Relaxed crystal structures

CsLi2TlCl4 (P-4m2), relaxed in r2SCAN+rVV10:
{"group": "P-4m2", "cell": {"a": 3.9, "c": 13.346}, "sites": [["Tl", "1a", 0, 0, 0], ["Cs", "1c", 0.5, 0.5, 0.5], ["Li", "2g", 0, 0.5, 0.2409], ["Cl", "2f", 0.5, 0.5, 0.1381], ["Cl", "2e", 0, 0, 0.3438]]}

Cs2LiTl2Cl5 (I-4m2), relaxed in r2SCAN+rVV10:
{"group": "I-4m2", "cell": {"a": 3.924, "c": 36.956}, "sites": [["Cl", "2a", 0, 0, 0], ["Li", "2c", 0, 0.5, 0.25], ["Tl", "4e", 0, 0, 0.4501], ["Cs", "4e", 0, 0, 0.343], ["Cl", "4e", 0, 0, 0.1002], ["Cl", "4e", 0, 0, 0.213]]}

CsLi2TlBr4 (P-4m2), relaxed in r2SCAN:
{"group": "P-4m2", "cell": {"a": 4.138, "c": 14.249}, "sites": [["Tl", "1a", 0, 0, 0], ["Cs", "1c", 0.5, 0.5, 0.5], ["Li", "2g", 0, 0.5, 0.2411], ["Br", "2f", 0.5, 0.5, 0.1351], ["Br", "2e", 0, 0, 0.3467]]}

CsLi2TlI4 (P-4m2), relaxed in r2SCAN:
{"group": "P-4m2", "cell": {"a": 4.447, "c": 15.422}, "sites": [["Tl", "1a", 0, 0, 0], ["Cs", "1c", 0.5, 0.5, 0.5], ["Li", "2g", 0, 0.5, 0.2417], ["I", "2f", 0.5, 0.5, 0.1322], ["I", "2e", 0, 0, 0.3502]]}

Cs2LiAgBr4 (P-4m2), relaxed in r2SCAN:
{"group": "P-4m2", "cell": {"a": 4.338, "c": 14.379}, "sites": [["Li", "1a", 0, 0, 0], ["Ag", "1c", 0.5, 0.5, 0.5], ["Cs", "2g", 0, 0.5, 0.7551], ["Br", "2g", 0, 0.5, 0.0987], ["Br", "2g", 0, 0.5, 0.3867]]}
